Relaxed structures: P21/m HfSe3(001) on Cmc21 Al4CO4(110)

5 cells of HfSe3(001) on 2 of Al4CO4(110), with [100] along [1-10]; the film is strained by −2.5% and −4.7% in the plane and +2.6% along its normal. The learned potential PET-MAD placed the film on the substrate, for up to three pairs of terminations. DFT then relaxed up to 6 Å on each side of the interface, with the rest of the substrate held and the rest of the film rigid, and the same atoms of each slab alone.

The interface (64 Al, 16 C, 30 Hf, 64 O and 90 Se atoms), relaxed in r2SCAN+rVV10:
264
Lattice="5.126 0 0 0 18.1464 0 0 0 60.48" pbc="T T F"
O 0.474 2.805 6.544
O 0.474 11.878 6.544
Al 4.39 1.925 7.367
Al 4.39 10.998 7.367
Al 1.533 3.632 7.568
Al 1.533 12.705 7.568
O 4.766 0.342 7.831
O 4.766 9.415 7.831
C 3.118 2.967 8.356
O 0.58 4.894 8.399
C 3.118 12.04 8.356
O 0.58 13.967 8.399
O 3.067 6.008 8.498
O 3.067 15.081 8.498
Al 1.474 6.336 8.945
Al 1.474 15.409 8.945
Al 3.996 4.625 8.972
Al 3.996 13.698 8.972
Al 4.904 9.049 9.507
Al 4.904 18.122 9.507
Al 2.468 1.869 9.796
Al 2.468 10.943 9.796
O 3.256 0.305 10.182
O 0.736 1.397 10.204
C 0.732 7.489 10.212
O 3.256 9.379 10.182
O 0.736 10.47 10.204
C 0.732 16.562 10.212
O 4.222 4.814 10.765
O 4.222 13.887 10.765
Al 2.175 8.342 11.181
Al 2.175 17.416 11.181
O 2.462 2.725 11.371
Al 4.776 6.43 11.354
O 2.462 11.798 11.371
Al 4.776 15.503 11.354
O 3.298 7.243 11.947
O 3.298 16.316 11.947
Al 0.98 1.893 11.954
Al 0.98 10.967 11.954
Al 3.605 3.798 12.138
Al 3.605 12.871 12.138
O 1.604 0.299 12.564
O 1.604 9.372 12.564
C 5.036 2.943 13.116
O 5.043 5.942 13.12
C 5.036 12.017 13.116
O 5.043 15.015 13.12
O 2.533 4.835 13.191
O 2.533 13.909 13.191
Al 3.314 6.432 13.536
Al 3.314 15.505 13.536
Al 0.853 4.527 13.752
Al 0.853 13.601 13.752
Al 1.713 9.064 14.332
Al 1.713 18.137 14.332
Al 4.379 1.895 14.548
Al 4.379 10.968 14.548
O 0.034 0.299 14.893
O 0.034 9.372 14.893
O 2.65 1.405 14.964
C 2.657 7.48 14.968
O 2.65 10.479 14.964
C 2.657 16.553 14.968
O 0.963 4.835 15.519
O 0.963 13.909 15.519
Al 4.091 8.337 15.935
Al 4.091 17.41 15.935
O 4.395 2.708 16.14
Al 1.576 6.432 16.114
O 4.395 11.781 16.14
Al 1.576 15.505 16.114
Al 2.912 1.895 16.722
O 0.093 7.245 16.696
Al 2.912 10.968 16.722
O 0.093 16.318 16.696
Al 0.397 3.8 16.901
Al 0.397 12.874 16.901
O 3.525 0.299 17.317
O 3.525 9.372 17.317
C 1.831 2.943 17.868
O 4.454 4.835 17.943
O 1.838 5.942 17.872
C 1.831 12.017 17.868
O 4.454 13.909 17.943
O 1.838 15.015 17.872
Al 0.11 6.432 18.288
Al 0.11 15.505 18.288
Al 2.775 4.527 18.504
Al 2.775 13.601 18.504
Al 3.635 9.064 19.084
Al 3.635 18.137 19.084
Al 1.174 1.895 19.3
Al 1.174 10.968 19.3
O 1.955 0.299 19.645
O 1.955 9.372 19.645
O 4.572 1.405 19.716
C 4.578 7.48 19.72
O 4.572 10.479 19.716
C 4.578 16.553 19.72
O 2.892 4.855 20.261
O 2.898 13.89 20.279
Al 0.88 8.34 20.7
Al 0.885 17.408 20.687
O 1.189 2.713 20.883
Al 3.508 6.443 20.88
O 1.202 11.756 20.907
Al 3.508 15.491 20.879
O 2.019 16.319 21.445
Al 4.835 1.904 21.459
O 2.033 7.277 21.472
Al 4.847 10.955 21.497
Al 2.308 3.827 21.619
Al 2.317 12.867 21.67
O 0.295 0.306 22.054
O 0.278 9.341 22.105
C 3.74 2.965 22.582
O 1.23 4.859 22.61
O 3.761 5.938 22.635
O 3.729 14.984 22.641
C 3.753 12 22.662
O 1.216 13.899 22.66
Al 2.027 6.408 23.033
Al 1.989 15.471 23.018
Al 4.717 4.498 23.275
Al 4.699 13.575 23.358
Al 0.478 0.121 23.838
Al 2.999 1.851 23.868
Al 0.511 9.126 23.906
Al 3.032 10.821 23.928
O 3.907 0.425 24.397
O 1.436 1.47 24.388
O 1.44 10.509 24.397
C 1.316 16.599 24.42
C 1.389 7.458 24.511
O 3.934 9.391 24.528
O 4.922 4.724 24.967
O 4.861 13.951 25.04
Al 2.881 17.333 25.153
Al 2.976 8.096 25.326
Al 0.183 6.295 25.473
Al 0.093 15.556 25.473
O 3.922 16.46 26.137
O 4.021 7.113 26.221
Se 2.787 1.311 28.208
Se 0.608 5.094 28.212
Se 2.713 8.703 28.243
Se 0.708 15.872 28.24
Se 2.785 12.297 28.277
Se 0.415 1.401 28.503
Se 2.982 4.999 28.527
Se 0.408 12.287 28.51
Se 0.35 8.688 28.593
Se 3.042 15.854 28.716
Hf 1.695 3.199 30.011
Hf 1.685 6.843 30.028
Hf 1.655 10.491 30.049
Hf 1.704 17.712 30.047
Hf 1.697 14.065 30.08
Se 4.256 3.2 31.077
Se 4.247 6.83 31.09
Se 4.228 10.47 31.102
Se 4.259 14.077 31.115
Se 4.263 17.727 31.097
Se 1.704 1.402 32.037
Se 1.677 5.011 32.029
Se 1.69 8.646 32.047
Se 1.69 12.267 32.08
Se 1.679 15.911 32.069
Hf 4.252 1.389 33.1
Hf 4.252 5.018 33.1
Hf 4.252 8.647 33.1
Hf 4.252 12.276 33.1
Hf 4.252 15.906 33.1
Se 0.306 3.115 34.745
Se 3.06 3.28 34.736
Se 0.306 6.744 34.745
Se 3.06 6.909 34.736
Se 0.306 10.373 34.745
Se 3.06 10.538 34.736
Se 0.306 14.003 34.745
Se 3.06 14.168 34.736
Se 0.306 17.632 34.745
Se 3.06 17.797 34.736
Se 1.68 1.278 38.053
Se 4.452 1.501 38.059
Se 1.68 4.907 38.053
Se 4.452 5.13 38.059
Se 1.68 8.537 38.053
Se 4.452 8.759 38.059
Se 1.68 12.166 38.053
Se 4.452 12.389 38.059
Se 1.68 15.795 38.053
Se 4.452 16.018 38.059
Hf 0.507 3.202 39.715
Hf 0.507 6.831 39.715
Hf 0.507 10.46 39.715
Hf 0.507 14.089 39.715
Hf 0.507 17.719 39.715
Se 3.072 3.2 40.75
Se 3.072 6.83 40.75
Se 3.072 10.459 40.75
Se 3.072 14.088 40.75
Se 3.072 17.717 40.75
Se 0.513 1.389 41.714
Se 0.513 5.018 41.714
Se 0.513 8.648 41.714
Se 0.513 12.277 41.714
Se 0.513 15.906 41.714
Hf 3.078 1.389 42.758
Hf 3.078 5.018 42.758
Hf 3.078 8.647 42.758
Hf 3.078 12.276 42.758
Hf 3.078 15.906 42.758
Se 4.258 3.115 44.404
Se 1.886 3.28 44.394
Se 4.258 6.744 44.404
Se 1.886 6.909 44.394
Se 4.258 10.373 44.404
Se 1.886 10.538 44.394
Se 4.258 14.003 44.404
Se 1.886 14.168 44.394
Se 4.258 17.632 44.404
Se 1.886 17.797 44.394
Se 0.507 1.278 47.711
Se 3.278 1.501 47.718
Se 0.507 4.907 47.711
Se 3.278 5.13 47.718
Se 0.507 8.537 47.711
Se 3.278 8.759 47.718
Se 0.507 12.166 47.711
Se 3.278 12.389 47.718
Se 0.507 15.795 47.711
Se 3.278 16.018 47.718
Hf 4.459 3.202 49.373
Hf 4.459 6.831 49.373
Hf 4.459 10.46 49.373
Hf 4.459 14.089 49.373
Hf 4.459 17.719 49.373
Se 1.896 3.201 50.415
Se 1.896 6.83 50.415
Se 1.896 10.46 50.415
Se 1.896 14.089 50.415
Se 1.896 17.718 50.415
Se 4.46 1.388 51.368
Se 4.46 5.018 51.368
Se 4.46 8.647 51.368
Se 4.46 12.276 51.368
Se 4.46 15.905 51.368
Hf 1.896 1.386 52.437
Hf 1.896 5.015 52.437
Hf 1.896 8.645 52.437
Hf 1.896 12.274 52.437
Hf 1.896 15.903 52.437
Se 3.1 3.208 54.045
Se 3.1 6.837 54.045
Se 3.1 10.466 54.045
Se 3.1 14.096 54.045
Se 3.1 17.725 54.045
Se 0.691 3.193 54.051
Se 0.691 6.822 54.051
Se 0.691 10.451 54.051
Se 0.691 14.081 54.051
Se 0.691 17.71 54.051

The strained slab of P21/m HfSe3(001) alone (30 Hf and 90 Se atoms), relaxed in r2SCAN+rVV10:
120
Lattice="5.126 0 0 0 18.1464 0 0 0 40.32" pbc="T T F"
Se 2.878 1.371 7.338
Se 2.887 5.007 7.343
Se 0.513 8.651 7.317
Se 2.844 12.271 7.286
Se 0.551 15.904 7.262
Se 0.477 1.397 7.367
Se 0.475 5.021 7.366
Se 2.915 8.635 7.388
Se 0.444 12.273 7.418
Se 2.947 15.898 7.444
Hf 1.688 3.202 8.986
Hf 1.69 6.827 8.985
Hf 1.689 10.457 8.986
Hf 1.688 14.086 8.986
Hf 1.688 17.717 8.986
Se 4.25 3.199 10.039
Se 4.253 6.828 10.039
Se 4.251 10.457 10.039
Se 4.252 14.086 10.039
Se 4.252 17.716 10.039
Se 1.69 1.386 10.996
Se 1.69 5.014 10.997
Se 1.687 8.643 10.996
Se 1.692 12.272 10.996
Se 1.685 15.901 10.996
Hf 4.252 1.386 12.041
Hf 4.252 5.015 12.041
Hf 4.252 8.645 12.041
Hf 4.252 12.274 12.041
Hf 4.252 15.903 12.041
Se 0.306 3.112 13.686
Se 3.061 3.277 13.677
Se 0.306 6.742 13.686
Se 3.061 6.907 13.677
Se 0.306 10.371 13.686
Se 3.061 10.536 13.677
Se 0.306 14 13.686
Se 3.061 14.165 13.677
Se 0.306 17.629 13.686
Se 3.061 17.794 13.677
Se 1.681 1.276 16.994
Se 4.453 1.498 17.001
Se 1.681 4.905 16.994
Se 4.453 5.127 17.001
Se 1.681 8.534 16.994
Se 4.453 8.757 17.001
Se 1.681 12.163 16.994
Se 4.453 12.386 17.001
Se 1.681 15.793 16.994
Se 4.453 16.015 17.001
Hf 0.507 3.199 18.656
Hf 0.507 6.829 18.656
Hf 0.507 10.458 18.656
Hf 0.507 14.087 18.656
Hf 0.507 17.716 18.656
Se 3.073 3.198 19.691
Se 3.073 6.827 19.691
Se 3.073 10.456 19.691
Se 3.073 14.086 19.691
Se 3.073 17.715 19.691
Se 0.514 1.387 20.655
Se 0.514 5.016 20.655
Se 0.514 8.645 20.655
Se 0.514 12.274 20.655
Se 0.514 15.904 20.655
Hf 3.079 1.386 21.699
Hf 3.079 5.015 21.699
Hf 3.079 8.645 21.699
Hf 3.079 12.274 21.699
Hf 3.079 15.903 21.699
Se 4.259 3.112 23.345
Se 1.887 3.277 23.335
Se 4.259 6.742 23.345
Se 1.887 6.907 23.335
Se 4.259 10.371 23.345
Se 1.887 10.536 23.335
Se 4.259 14 23.345
Se 1.887 14.165 23.335
Se 4.259 17.629 23.345
Se 1.887 17.794 23.335
Se 0.508 1.276 26.652
Se 3.279 1.498 26.659
Se 0.508 4.905 26.652
Se 3.279 5.127 26.659
Se 0.508 8.534 26.652
Se 3.279 8.757 26.659
Se 0.508 12.163 26.652
Se 3.279 12.386 26.659
Se 0.508 15.793 26.652
Se 3.279 16.015 26.659
Hf 4.46 3.199 28.315
Hf 4.46 6.829 28.315
Hf 4.46 10.458 28.315
Hf 4.46 14.087 28.315
Hf 4.46 17.716 28.315
Se 1.897 3.199 29.356
Se 1.897 6.828 29.356
Se 1.897 10.457 29.356
Se 1.897 14.087 29.356
Se 1.897 17.716 29.356
Se 4.46 1.386 30.309
Se 4.46 5.015 30.309
Se 4.46 8.644 30.309
Se 4.46 12.274 30.309
Se 4.46 15.903 30.309
Hf 1.897 1.384 31.378
Hf 1.897 5.013 31.378
Hf 1.897 8.642 31.378
Hf 1.897 12.271 31.378
Hf 1.897 15.901 31.378
Se 0.691 3.19 32.992
Se 3.101 3.205 32.986
Se 0.691 6.819 32.992
Se 3.101 6.835 32.986
Se 0.691 10.449 32.992
Se 3.101 10.464 32.986
Se 0.691 14.078 32.992
Se 3.101 14.093 32.986
Se 0.691 17.707 32.992
Se 3.101 17.722 32.986
